Relaxed structures: Fr2PtCl6

In Fr2PtCl6, one Cl atom in 24 was replaced by Br or I. All runs used one cell of 36 atoms, in which the atoms and the lattice relaxed.

Br substituting for Cl in Fr2PtCl6 (Fm-3m), 1 in 24, relaxed in r2SCAN (VASP):
{"group": "P4mm", "cell": {"a": 10.537, "c": 10.459}, "sites": [["Br", "1b", 0.5, 0.5, 0.7623], ["Cl", "1a", 0, 0, 0.2255], ["Cl", "1a", 0, 0, 0.778], ["Cl", "1b", 0.5, 0.5, 0.2243], ["Cl", "2c", 0, 0.5, 0.2762], ["Cl", "2c", 0, 0.5, 0.7238], ["Cl", "4e", 0, 0.2221, 0.0019], ["Cl", "4e", 0, 0.2779, 0.4997], ["Cl", "4f", 0.2221, 0.5, 0.5004], ["Cl", "4f", 0.2778, 0.5, 0.9994], ["Fr", "4d", 0.247, 0.247, 0.7503], ["Fr", "4d", 0.2508, 0.2508, 0.2504], ["Pt", "1a", 0, 0, 0.002], ["Pt", "1b", 0.5, 0.5, 0.9992], ["Pt", "2c", 0, 0.5, 0.5]]}

Br substituting for Cl in Fr2PtCl6 (Fm-3m), 1 in 24, relaxed in PBEsol (VASP):
{"group": "P4mm", "cell": {"a": 10.393, "c": 10.331}, "sites": [["Br", "1b", 0.5, 0.5, 0.7615], ["Cl", "1a", 0, 0, 0.2262], ["Cl", "1a", 0, 0, 0.7764], ["Cl", "1b", 0.5, 0.5, 0.2256], ["Cl", "2c", 0, 0.5, 0.2753], ["Cl", "2c", 0, 0.5, 0.7251], ["Cl", "4e", 0, 0.2235, 0.0014], ["Cl", "4e", 0, 0.2765, 0.4999], ["Cl", "4f", 0.2235, 0.5, 0.5005], ["Cl", "4f", 0.2764, 0.5, 0.9997], ["Fr", "4d", 0.2476, 0.2476, 0.7503], ["Fr", "4d", 0.2504, 0.2504, 0.2503], ["Pt", "1a", 0, 0, 0.0014], ["Pt", "1b", 0.5, 0.5, 0.9996], ["Pt", "2c", 0, 0.5, 0.5002]]}

I substituting for Cl in Fr2PtCl6 (Fm-3m), 1 in 24, relaxed in r2SCAN (VASP):
{"group": "P4mm", "cell": {"a": 10.622, "c": 10.416}, "sites": [["Cl", "1a", 0, 0, 0.2293], ["Cl", "1a", 0, 0, 0.7798], ["Cl", "1b", 0.5, 0.5, 0.2278], ["Cl", "2c", 0, 0.5, 0.2746], ["Cl", "2c", 0, 0.5, 0.7243], ["Cl", "4e", 0, 0.2203, 0.0052], ["Cl", "4e", 0, 0.2796, 0.4987], ["Cl", "4f", 0.2202, 0.5, 0.5003], ["Cl", "4f", 0.2794, 0.5, 0.9988], ["Fr", "4d", 0.2422, 0.2422, 0.7508], ["Fr", "4d", 0.2524, 0.2524, 0.2507], ["I", "1b", 0.5, 0.5, 0.7448], ["Pt", "1a", 0, 0, 0.0053], ["Pt", "1b", 0.5, 0.5, 0.9984], ["Pt", "2c", 0, 0.5, 0.4994]]}

I substituting for Cl in Fr2PtCl6 (Fm-3m), 1 in 24, relaxed in PBEsol (VASP):
{"group": "P4mm", "cell": {"a": 10.474, "c": 10.294}, "sites": [["Cl", "1a", 0, 0, 0.2296], ["Cl", "1a", 0, 0, 0.778], ["Cl", "1b", 0.5, 0.5, 0.2287], ["Cl", "2c", 0, 0.5, 0.2743], ["Cl", "2c", 0, 0.5, 0.7258], ["Cl", "4e", 0, 0.2219, 0.0042], ["Cl", "4e", 0, 0.2782, 0.4994], ["Cl", "4f", 0.2218, 0.5, 0.5009], ["Cl", "4f", 0.2779, 0.5, 0.9984], ["Fr", "4d", 0.2425, 0.2425, 0.7507], ["Fr", "4d", 0.2516, 0.2516, 0.2507], ["I", "1b", 0.5, 0.5, 0.7433], ["Pt", "1a", 0, 0, 0.0043], ["Pt", "1b", 0.5, 0.5, 0.9984], ["Pt", "2c", 0, 0.5, 0.5]]}
